Relaxed structures from a DFT study of these cases:
- an O vacancy with added F near the interface of amorphous Al2O3 on amorphous InGaZnO4
- an O vacancy near the interface of amorphous Al2O3 on amorphous InGaZnO4

They can include metastable forms and reference structures, such as a clean host or a free molecule. Learned potentials proposed many of the starting structures, and made any amorphous part.

A periodic cell (Al52FGa20In20O158Zn20, charge -1), relaxed in r2SCAN:
271
Lattice="11 0 0 0 11 0 0 0 25.6374" pbc="T T T"
O 7.562 9.461 0.194
O 0.279 9.891 0.221
Ga 8.286 3.754 0.291
In 2.536 3.916 0.459
O 5.687 7.165 0.643
Zn 6.945 0.239 0.659
Zn 3.529 0.524 0.676
Ga 5.641 5.255 1.03
In 3.546 7.489 1.043
In 9.403 9.067 1.024
O 5.788 3.183 1.13
O 8.931 5.331 1.083
O 1.379 7.691 1.094
O 3.792 5.37 1.234
In 10.928 6.128 1.174
O 9.084 2.642 1.545
O 3.047 2.192 1.631
Zn 10.986 2.859 1.641
O 3.291 9.795 1.567
O 0.384 0.931 1.731
Zn 1.42 9.566 1.874
O 0.924 4.448 2.157
O 5.783 0.263 2.305
O 8.77 10.588 2.406
Ga 5.771 2.097 2.549
O 9.695 7.543 2.483
O 6.307 5.459 2.798
Zn 8.407 5.833 2.938
O 4.207 7.686 3.048
Ga 10.349 0.238 3.078
Ga 2.788 2.027 3.43
Zn 8.858 2.834 3.451
In 4.217 9.869 3.459
O 0.36 9.67 3.552
O 1.049 6.718 3.669
O 7.162 2.05 3.756
O 4.569 2.642 3.878
Ga 1.33 4.859 3.947
Zn 4.961 4.646 3.956
Ga 10.681 7.901 4.029
O 2.857 0.348 4.103
In 5.952 7.283 4.148
In 7.32 10.894 4.062
O 9.366 4.511 4.181
Zn 2.841 7.111 4.314
O 10.096 1.433 4.444
O 1.579 2.984 4.371
O 5.978 9.357 4.408
O 3.206 5.174 4.546
O 7.886 6.864 4.634
O 2.922 8.856 5.11
Zn 1.583 10.236 5.063
O 8.72 10.02 5.386
Ga 5.634 2.397 5.511
O 6.169 4.184 5.507
Zn 0.031 3.069 5.723
O 0.855 4.956 5.809
O 10.415 7.85 5.831
O 6.509 0.86 5.888
In 8.198 4.756 5.869
O 5.028 6.912 6.059
In 9.654 0.589 6.378
In 2.748 4.1 6.417
In 8.352 8.15 6.355
O 4.071 2.361 6.594
O 9.304 2.819 6.731
O 0.723 10.785 6.715
Zn 0.33 6.496 6.904
In 3.877 8.394 6.924
Zn 2.617 1.053 7.188
O 1.339 2.643 7.244
O 8.099 6.266 7.266
O 4.047 10.488 7.341
Zn 5.696 5.658 7.405
O 1.768 7.829 7.625
In 6.266 10.87 7.667
O 6.907 8.891 7.751
F 7.028 4.092 7.892
O 4.061 4.581 7.98
Ga 0.818 9.4 7.977
O 8.465 0.385 8.094
O 10.721 5.521 8.395
Ga 4.462 2.802 8.544
In 8.111 2.434 8.566
O 6.059 1.815 8.653
O 10.182 9.116 8.783
In 0.206 3.536 8.889
Zn 8.829 5.63 8.966
O 4.141 8.377 9.046
O 3.32 1.323 9.133
O 5.972 6.18 9.3
Ga 3.797 10.287 9.26
O 1.909 10.01 9.383
O 10.809 1.448 9.546
Zn 2.301 7.578 9.57
O 9.169 3.791 9.698
In 6.31 8.21 9.655
O 5.611 10.404 9.859
Zn 1.542 0.852 9.986
In 9.466 10.925 9.964
O 1.833 3.966 10.084
O 8.427 7.12 10.268
Ga 10.103 7.945 10.274
O 4.649 3.456 10.385
Ga 4.798 5.31 10.389
Zn 6.101 1.245 10.577
O 8.054 1.369 10.632
O 0.684 7.157 10.673
O 3.303 6.415 10.776
Ga 2.992 3.016 11.215
O 9.808 9.441 11.404
O 2.196 1.436 11.694
In 9.171 2.821 11.683
In 1.363 5.397 11.657
O 3.416 9.351 11.848
Zn 7.638 6.273 11.938
Ga 4.277 7.531 11.992
O 5.942 8.51 11.956
O 10.931 3.786 12.128
O 5.523 5.954 12.06
O 5.208 1.25 12.264
O 8.148 4.519 12.428
Zn 5.027 10.341 12.381
O 2.932 4.226 12.579
O 10.169 1.159 12.813
Ga 1.002 1.304 13.066
Ga 9.834 8.95 13.174
O 8.354 7.74 13.255
Ga 2.298 9.107 13.316
Zn 4.424 4.936 13.451
O 3.291 7.331 13.514
O 0.575 8.272 13.509
Ga 5.952 2.046 13.705
O 0.689 5.575 13.738
O 7.806 2.186 13.807
Ga 6.732 8.434 13.76
Al 0.005 3.99 13.88
O 1.558 10.768 13.904
O 5.905 3.845 14.06
Al 7.783 4.062 14.08
O 6.284 10.191 14.057
O 1.015 2.623 14.336
Al 0.679 6.972 14.722
O 9.522 9.931 14.672
In 9.331 1.053 14.801
O 9.502 3.857 14.848
O 7.497 5.577 15.06
O 3.148 9.239 15.093
O 5.762 7.611 15.214
Al 3.689 7.518 15.325
O 5.33 1.443 15.382
O 4.162 5.703 15.366
Al 1.979 10.446 15.635
O 10.245 7.228 15.692
Al 6.206 10.925 15.659
O 3.091 3.406 15.849
Al 5.859 5.678 15.837
O 2.024 6.787 15.8
Al 1.417 2.537 16.099
Al 2.513 5.059 16.12
Al 8.668 6.487 16.073
O 7.838 0.297 16.228
Al 9.861 8.974 16.162
O 2.263 1.008 16.297
O 10.557 1.874 16.441
Al 4.614 2.755 16.416
O 0.726 4.267 16.403
O 8.199 8.235 16.372
O 0.526 9.661 16.371
Al 9.865 3.578 16.675
O 5.761 4.091 16.793
O 5.554 9.756 16.789
Al 6.522 8.214 16.927
O 8.089 2.788 17.218
O 8.933 5.128 17.211
O 4.003 7.684 17.299
O 6.654 6.389 17.373
Al 7.299 4.293 17.628
O 2.763 10.179 17.705
Al 7.908 1.141 17.772
O 4.312 1.925 17.93
O 2.625 5.218 17.891
Al 4.224 9.327 17.851
Al 2.655 1.053 18.147
O 1.551 2.532 18.105
Al 1.029 9.583 18.074
Al 2.768 6.892 18.328
O 10.295 3.477 18.523
Al 1.139 4.318 18.477
O 10.172 9.076 18.473
O 6.496 0.526 18.649
O 1.392 7.95 18.565
O 9.333 0.793 18.746
Al 10.898 1.78 18.681
O 6.752 8.499 18.712
O 0.863 0.177 18.847
O 0.107 5.749 18.822
Al 7.207 6.781 19.141
Al 9.467 5.033 19.201
Al 10.702 7.421 19.24
O 7.469 4.725 19.333
O 8.944 6.828 19.333
Al 5.126 1.501 19.472
O 4.566 9.344 19.635
Al 9.487 10.272 19.627
Al 6.392 9.962 19.79
O 3.352 0.877 19.89
O 3.466 6.761 19.952
O 1.828 4.263 20.293
O 5.954 6.381 20.343
O 5.996 2.789 20.444
O 0.426 1.883 20.475
O 8.006 10.161 20.503
Al 0.969 0.172 20.724
Al 4.852 7.756 20.743
Al 6.153 4.612 20.768
O 2.072 9.741 20.837
O 5.58 0.34 20.88
O 9.779 4.697 20.928
Al 3.759 10.457 20.947
Al 2.934 5.457 21.009
O 0.119 7.455 20.969
O 10.449 10.315 21.064
Al 1.288 3.018 21.431
O 6.211 8.765 21.457
O 4.363 4.552 21.593
Al 6.599 1.646 21.811
Al 0.067 5.766 21.795
Al 1.67 8.154 21.755
O 3.623 8.254 22.001
O 1.838 6.269 22.141
Al 7.595 9.607 22.132
O 8.265 2.324 22.237
O 7.185 4.838 22.284
Al 8.873 4.186 22.372
O 0.993 0.422 22.537
O 2.674 2.441 22.456
O 0.44 3.97 22.628
O 3.862 10.929 22.75
Al 4.126 3.353 22.88
Al 10.603 10.21 22.863
O 6.984 0.086 23.006
O 9.056 9.058 22.984
O 5.599 2.389 23.103
O 9.779 5.927 23.064
Al 2.459 0.85 23.293
O 0.756 8.822 23.254
O 5.017 6.413 23.577
Al 4.141 7.885 23.621
Al 6.572 5.737 23.691
Al 9.27 7.44 23.75
Al 5.341 10.804 23.732
Al 8.697 1.706 23.863
O 9.988 0.512 24.176
O 9.302 3.531 24.186
O 7.57 7.141 24.179
O 5.353 9.098 24.236
Al 0.085 3.92 24.319
O 4.029 3.448 24.646
O 2.818 8.03 24.735
O 2.141 0.535 24.954
Al 5.686 2.613 24.994
Al 1.034 8.37 24.994
O 6.674 4.582 25.073
O 5.175 0.787 25.209
O 7.483 1.934 25.156
O 0.959 5.144 25.201
O 10.255 7.646 25.207
Al 6.548 8.197 25.192
O 0.577 2.561 25.331
Al 0.436 0.721 25.498

A periodic cell (Al52FGa20In20O158Zn20, net moment 1 μB), relaxed in r2SCAN:
271
Lattice="11 0 0 0 11 0 0 0 25.6374" pbc="T T T"
O 7.549 9.471 0.214
O 0.269 9.905 0.217
Ga 8.285 3.766 0.284
In 2.541 3.934 0.464
Zn 6.934 0.256 0.659
Zn 3.529 0.55 0.678
O 5.699 7.168 0.675
In 9.394 9.08 1.029
Ga 5.647 5.266 1.063
O 8.93 5.336 1.099
In 3.548 7.497 1.051
O 1.368 7.709 1.111
O 5.795 3.211 1.152
In 10.922 6.138 1.181
O 3.796 5.378 1.271
O 9.075 2.643 1.541
O 3.054 2.213 1.647
Zn 10.976 2.876 1.614
O 3.313 9.812 1.568
O 0.395 0.954 1.718
Zn 1.438 9.616 1.837
O 0.908 4.449 2.176
O 5.799 0.299 2.332
O 8.772 10.611 2.416
O 9.637 7.557 2.527
Ga 5.774 2.132 2.573
O 6.312 5.479 2.862
Zn 8.411 5.838 2.958
Ga 10.354 0.274 3.057
O 4.216 7.691 3.059
Ga 2.791 2.047 3.44
Zn 8.844 2.848 3.433
O 0.375 9.71 3.512
In 4.225 9.88 3.463
O 1.031 6.723 3.66
O 7.147 2.1 3.808
O 4.567 2.684 3.903
Zn 4.937 4.676 4.013
Ga 1.289 4.875 3.96
Ga 10.713 7.96 3.995
O 2.869 0.369 4.114
In 7.319 10.918 4.058
O 9.349 4.519 4.178
In 5.96 7.302 4.181
Zn 2.825 7.122 4.289
O 10.112 1.458 4.441
O 1.606 3.009 4.423
O 5.995 9.361 4.395
O 3.166 5.195 4.588
O 7.848 6.806 4.829
Zn 1.578 10.242 5.038
O 2.912 8.863 5.095
O 8.713 10.048 5.395
Ga 5.596 2.383 5.539
O 6.121 4.195 5.645
Zn 10.97 3.062 5.688
O 0.755 4.951 5.827
O 10.539 8.022 5.806
O 6.469 0.838 5.881
In 8.196 4.79 5.877
O 5.013 6.903 6.069
In 9.674 0.595 6.375
In 2.656 4.043 6.387
In 8.483 8.179 6.406
O 4.01 2.325 6.594
O 9.265 2.799 6.721
O 0.755 10.79 6.72
Zn 0.166 6.488 6.869
In 3.824 8.364 6.915
Zn 2.57 0.997 7.173
O 1.27 2.606 7.241
O 8.984 6.219 7.216
Zn 5.478 5.524 7.348
O 4.062 10.449 7.317
O 1.75 7.779 7.613
In 6.291 10.823 7.644
O 6.993 8.824 7.756
F 7.261 4.35 7.926
Ga 0.805 9.355 7.932
O 3.925 4.521 7.995
O 8.456 0.384 8.082
In 8.089 2.452 8.528
Ga 4.386 2.753 8.543
O 6.058 1.885 8.584
O 10.943 5.54 8.588
O 10.158 9.078 8.735
In 0.271 3.36 8.971
O 4.162 8.358 9.04
O 3.294 1.256 9.126
Zn 8.857 5.552 9.051
O 5.912 6.139 9.204
Ga 3.816 10.26 9.223
O 1.92 9.907 9.366
O 10.866 1.322 9.57
Zn 2.293 7.578 9.554
In 6.297 8.161 9.633
O 9.261 3.729 9.667
O 5.65 10.418 9.774
In 9.423 10.901 9.945
Zn 1.573 0.691 10.084
O 1.863 3.92 10.115
O 8.409 7.066 10.238
Ga 10.072 7.932 10.244
O 4.641 3.431 10.371
Ga 4.776 5.294 10.369
Zn 6.089 1.256 10.531
O 8.043 1.389 10.592
O 0.631 7.063 10.588
O 3.28 6.411 10.767
Ga 3.02 2.978 11.262
O 9.798 9.414 11.371
O 2.213 1.405 11.729
In 9.155 2.781 11.72
In 1.373 5.365 11.665
O 3.407 9.364 11.841
O 5.934 8.521 11.92
O 5.523 5.959 12.012
Zn 7.621 6.276 11.962
Ga 4.269 7.541 11.969
O 10.928 3.75 12.122
O 5.207 1.254 12.229
O 8.153 4.516 12.402
Zn 5.007 10.35 12.4
O 2.954 4.219 12.59
O 10.165 1.123 12.809
Ga 0.993 1.285 13.087
O 8.337 7.752 13.221
Ga 9.832 8.947 13.157
Ga 2.299 9.107 13.323
Zn 4.436 4.961 13.457
O 3.304 7.329 13.498
O 0.573 8.255 13.464
Ga 5.952 2.049 13.679
O 0.672 5.569 13.707
Ga 6.721 8.443 13.749
O 7.812 2.183 13.762
Al -0.001 3.98 13.879
O 1.546 10.751 13.92
O 5.915 3.848 14.025
O 6.267 10.2 14.042
Al 7.781 4.069 14.064
O 1.017 2.62 14.329
Al 0.67 6.964 14.697
O 9.518 9.925 14.652
In 9.323 1.049 14.805
O 9.49 3.848 14.833
O 7.495 5.589 15.037
O 3.151 9.236 15.083
O 5.763 7.623 15.203
Al 3.691 7.517 15.322
O 5.329 1.454 15.357
O 4.17 5.707 15.362
O 10.234 7.225 15.66
Al 1.987 10.439 15.657
Al 6.193 10.933 15.652
O 3.09 3.412 15.842
Al 5.866 5.69 15.841
O 2.021 6.782 15.765
Al 1.415 2.54 16.096
Al 2.506 5.061 16.115
Al 8.658 6.489 16.073
Al 9.861 8.97 16.141
O 7.829 0.297 16.216
O 2.264 1.014 16.292
O 10.553 1.874 16.424
Al 4.613 2.76 16.408
O 0.717 4.269 16.378
O 8.202 8.243 16.366
O 0.519 9.656 16.37
Al 9.864 3.577 16.671
O 5.769 4.094 16.777
O 5.545 9.762 16.782
Al 6.527 8.229 16.926
O 8.09 2.779 17.211
O 8.925 5.122 17.199
O 3.996 7.684 17.292
O 6.66 6.405 17.361
Al 7.301 4.279 17.629
O 2.754 10.175 17.683
Al 7.908 1.134 17.77
O 4.314 1.927 17.92
O 2.615 5.225 17.883
Al 4.219 9.327 17.851
Al 2.652 1.056 18.143
O 1.547 2.538 18.097
Al 1.017 9.582 18.079
Al 2.769 6.894 18.334
O 10.292 3.478 18.519
Al 1.139 4.321 18.486
O 10.176 9.078 18.487
O 6.495 0.527 18.647
O 1.392 7.95 18.562
O 9.336 0.79 18.742
Al 10.898 1.783 18.691
O 6.753 8.508 18.709
O 0.871 0.182 18.847
O 0.103 5.749 18.822
Al 7.205 6.787 19.138
Al 9.463 5.035 19.203
Al 10.7 7.423 19.244
O 7.465 4.728 19.328
O 8.942 6.829 19.324
Al 5.125 1.507 19.468
O 4.562 9.348 19.634
Al 9.483 10.273 19.635
Al 6.39 9.968 19.793
O 3.354 0.88 19.881
O 3.466 6.764 19.955
O 1.833 4.266 20.292
O 5.953 6.388 20.34
O 5.988 2.798 20.445
O 0.429 1.888 20.478
O 8.002 10.167 20.51
Al 0.969 0.175 20.729
Al 4.849 7.762 20.747
Al 6.147 4.62 20.771
O 2.074 9.747 20.842
O 5.578 0.348 20.88
O 9.772 4.706 20.933
Al 3.761 10.466 20.948
Al 2.932 5.464 21.016
O 0.116 7.46 20.972
O 10.448 10.323 21.069
Al 1.291 3.025 21.435
O 6.206 8.773 21.462
O 4.363 4.566 21.605
Al 6.59 1.656 21.814
Al 0.062 5.774 21.8
Al 1.668 8.158 21.758
O 3.62 8.254 22.008
O 1.834 6.275 22.145
Al 7.59 9.614 22.138
O 8.257 2.335 22.239
O 7.179 4.851 22.29
Al 8.863 4.192 22.373
O 0.993 0.425 22.544
O 2.675 2.448 22.462
O 0.445 3.983 22.627
O 3.864 10.934 22.755
Al 4.124 3.365 22.889
Al 10.6 10.215 22.865
O 6.981 0.096 23.014
O 9.051 9.067 22.993
O 5.596 2.401 23.111
O 9.783 5.935 23.076
Al 2.46 0.856 23.295
O 0.749 8.823 23.261
O 5.013 6.424 23.608
Al 4.135 7.895 23.63
Al 6.568 5.746 23.701
Al 5.339 10.813 23.743
Al 9.266 7.448 23.758
Al 8.688 1.714 23.862
O 9.984 0.524 24.177
O 9.3 3.542 24.189
O 7.568 7.15 24.192
Al 0.084 3.941 24.315
O 5.346 9.107 24.254
O 4.03 3.463 24.658
O 2.812 8.035 24.75
O 2.142 0.546 24.959
Al 5.69 2.635 25.001
Al 1.027 8.376 24.999
O 6.674 4.592 25.085
O 5.178 0.804 25.221
O 7.479 1.95 25.161
O 0.959 5.155 25.216
O 10.245 7.653 25.225
Al 6.542 8.201 25.205
O 0.579 2.578 25.323
Al 0.431 0.737 25.482

A periodic cell (Al52FGa20In20O158Zn20, charge +1), relaxed in r2SCAN:
271
Lattice="11 0 0 0 11 0 0 0 25.6374" pbc="T T T"
O 7.55 9.472 0.218
O 0.26 9.906 0.227
Ga 8.275 3.764 0.281
In 2.543 3.936 0.469
Zn 6.922 0.249 0.659
Zn 3.523 0.543 0.672
O 5.694 7.172 0.677
In 9.391 9.079 1.038
Ga 5.646 5.271 1.066
O 8.928 5.332 1.103
In 3.544 7.499 1.053
O 1.366 7.712 1.107
O 5.806 3.213 1.157
In 10.925 6.139 1.168
O 3.795 5.379 1.281
O 3.056 2.206 1.642
O 9.076 2.665 1.556
Zn 10.982 2.871 1.622
O 3.313 9.812 1.574
O 0.39 0.951 1.728
Zn 1.438 9.615 1.843
O 0.905 4.454 2.167
O 5.804 0.296 2.339
O 8.775 10.609 2.431
O 9.636 7.548 2.53
Ga 5.774 2.128 2.574
O 6.317 5.483 2.865
Zn 8.409 5.834 2.963
Ga 10.358 0.268 3.075
O 4.219 7.693 3.062
Ga 2.798 2.038 3.436
Zn 8.838 2.838 3.447
O 0.378 9.703 3.52
In 4.231 9.879 3.467
O 1.051 6.723 3.646
O 7.138 2.101 3.825
O 4.569 2.684 3.903
Ga 1.301 4.876 3.946
Zn 4.943 4.672 4.012
Ga 10.727 7.948 3.988
O 2.876 0.366 4.127
In 7.327 10.913 4.067
O 9.327 4.515 4.184
In 5.958 7.298 4.188
Zn 2.837 7.12 4.298
O 1.607 3.008 4.401
O 6.005 9.355 4.4
O 10.103 1.458 4.455
O 3.172 5.191 4.588
O 7.847 6.8 4.844
Zn 1.581 10.236 5.045
O 2.917 8.859 5.101
O 8.742 10.045 5.402
Ga 5.614 2.379 5.532
Zn 10.983 3.045 5.665
O 6.122 4.197 5.658
O 0.749 4.944 5.802
O 10.548 7.979 5.803
O 6.474 0.826 5.887
In 8.199 4.789 5.895
O 5 6.892 6.07
In 9.684 0.599 6.407
In 2.657 4.04 6.379
In 8.478 8.196 6.405
O 4.031 2.329 6.592
O 0.744 10.772 6.72
O 9.304 2.803 6.76
Zn 0.091 6.439 6.892
In 3.815 8.351 6.923
Zn 2.602 0.98 7.154
O 1.301 2.575 7.207
O 8.991 6.258 7.216
Zn 5.469 5.5 7.338
O 4.055 10.434 7.332
O 1.729 7.768 7.619
O 6.977 8.824 7.749
In 6.28 10.828 7.657
F 7.303 4.362 7.923
Ga 0.799 9.352 7.947
O 3.9 4.514 8.014
O 8.437 0.389 8.09
Ga 4.38 2.741 8.543
O 0.021 5.454 8.528
O 6.059 1.893 8.6
In 8.095 2.462 8.562
O 10.146 9.079 8.74
In 0.255 3.355 8.895
O 3.293 1.252 9.118
Zn 9.004 5.548 9.058
O 4.139 8.333 9.053
O 5.889 6.132 9.185
Ga 3.796 10.239 9.244
O 1.906 9.911 9.373
O 10.849 1.321 9.522
Zn 2.267 7.511 9.532
In 6.299 8.143 9.621
O 9.275 3.719 9.722
O 5.635 10.4 9.777
Zn 1.56 0.717 10.04
In 9.414 10.906 9.951
O 1.758 3.872 10.207
O 8.421 7.048 10.229
Ga 4.76 5.286 10.347
Ga 10.066 7.95 10.262
O 4.606 3.429 10.377
Zn 6.083 1.24 10.532
O 8.033 1.387 10.606
O 0.62 7.085 10.628
O 3.255 6.384 10.771
Ga 3.012 2.966 11.288
O 9.772 9.425 11.381
O 2.206 1.383 11.707
In 9.158 2.762 11.75
In 1.32 5.373 11.693
O 3.417 9.354 11.822
Zn 7.622 6.295 11.949
O 5.941 8.501 11.917
O 5.517 5.945 11.992
Ga 4.266 7.536 11.95
O 5.187 1.25 12.221
O 10.866 3.793 12.276
O 8.17 4.542 12.413
Zn 5.011 10.34 12.394
O 2.932 4.216 12.612
O 10.162 1.081 12.777
Ga 0.986 1.236 13.058
O 8.342 7.755 13.231
Ga 9.829 8.966 13.167
Ga 2.311 9.098 13.309
Zn 4.439 4.965 13.441
O 3.31 7.326 13.487
O 0.571 8.28 13.469
Ga 5.953 2.042 13.659
O 7.816 2.178 13.719
O 0.664 5.615 13.706
Ga 6.723 8.443 13.749
O 1.571 10.734 13.91
O 5.925 3.848 13.993
O 6.266 10.198 14.037
Al 0.07 4.014 14.094
Al 7.783 4.068 14.073
O 1.018 2.537 14.309
Al 0.672 7.003 14.707
O 9.52 9.941 14.669
In 9.329 1.063 14.795
O 9.447 3.797 14.859
O 7.499 5.59 15.043
O 3.175 9.234 15.075
O 5.766 7.618 15.206
O 5.334 1.463 15.344
O 4.168 5.704 15.348
Al 3.699 7.517 15.314
Al 2.008 10.433 15.645
Al 6.192 10.937 15.646
O 10.24 7.239 15.68
O 3.095 3.412 15.824
Al 5.864 5.704 15.835
O 2.028 6.798 15.765
Al 1.435 2.527 16.069
O 0.683 4.269 16.087
Al 2.485 5.059 16.077
Al 8.661 6.503 16.073
O 7.824 0.331 16.206
Al 9.866 8.985 16.162
O 2.28 1.007 16.29
Al 4.618 2.765 16.396
O 8.201 8.253 16.368
O 0.537 9.655 16.358
O 10.56 1.873 16.461
Al 9.834 3.57 16.676
O 5.774 4.101 16.759
O 5.552 9.763 16.78
Al 6.53 8.232 16.927
O 8.094 2.803 17.242
O 8.939 5.141 17.206
O 4 7.673 17.293
O 6.667 6.4 17.365
Al 7.295 4.312 17.628
O 2.768 10.173 17.68
Al 7.901 1.147 17.77
Al 4.226 9.318 17.849
O 4.321 1.941 17.912
O 2.54 5.214 17.852
Al 2.661 1.066 18.13
O 1.558 2.58 18.05
Al 1.034 9.592 18.065
Al 2.755 6.884 18.316
O 10.335 3.509 18.496
O 10.176 9.093 18.465
O 6.493 0.533 18.645
Al 10.9 1.782 18.627
Al 1.168 4.304 18.622
O 1.388 7.955 18.558
O 9.335 0.8 18.733
O 6.75 8.509 18.711
O 0.886 0.202 18.816
O 0.125 5.749 18.874
Al 7.208 6.794 19.145
Al 9.461 5.046 19.203
Al 10.704 7.44 19.236
O 7.473 4.748 19.332
O 8.953 6.844 19.32
Al 5.129 1.522 19.462
O 4.56 9.353 19.633
Al 9.478 10.283 19.623
Al 6.388 9.974 19.793
O 3.351 0.902 19.872
O 3.462 6.745 19.936
O 1.868 4.246 20.334
O 5.952 6.395 20.345
O 0.443 1.909 20.435
O 5.99 2.81 20.444
O 8.002 10.173 20.506
Al 0.974 0.194 20.703
Al 4.844 7.769 20.738
Al 6.15 4.629 20.78
O 2.081 9.765 20.837
O 5.573 0.359 20.875
O 9.768 4.707 20.932
Al 3.766 10.491 20.936
Al 2.948 5.476 21.038
O 0.116 7.476 20.973
O 10.459 10.326 21.046
Al 1.288 2.998 21.464
O 6.198 8.784 21.459
O 4.37 4.575 21.624
Al 6.59 1.663 21.813
Al 0.047 5.774 21.807
Al 1.674 8.185 21.763
O 3.609 8.231 22.004
O 1.813 6.285 22.132
Al 7.587 9.619 22.135
O 8.258 2.338 22.239
O 7.18 4.855 22.294
Al 8.859 4.189 22.378
O 0.985 0.461 22.518
O 2.681 2.449 22.481
O 0.431 3.979 22.629
O 3.861 10.93 22.749
Al 4.129 3.366 22.901
Al 10.599 10.233 22.851
O 6.981 0.102 23.011
O 9.055 9.073 22.98
O 5.599 2.4 23.116
O 9.772 5.945 23.071
Al 2.457 0.848 23.294
O 0.756 8.85 23.257
O 5.01 6.428 23.617
Al 4.135 7.9 23.631
Al 6.566 5.751 23.705
Al 5.338 10.818 23.739
Al 9.259 7.459 23.757
Al 8.683 1.709 23.861
O 9.985 0.525 24.169
O 9.296 3.544 24.192
O 7.564 7.157 24.193
Al 0.082 3.929 24.322
O 5.345 9.113 24.252
O 4.036 3.466 24.669
O 2.808 8.04 24.747
O 2.131 0.528 24.953
Al 5.69 2.634 25.008
Al 1.025 8.389 24.998
O 6.673 4.597 25.088
O 5.175 0.804 25.221
O 7.482 1.949 25.168
O 0.96 5.15 25.209
O 10.245 7.657 25.22
Al 6.538 8.206 25.208
O 0.575 2.569 25.329
Al 0.426 0.732 25.488
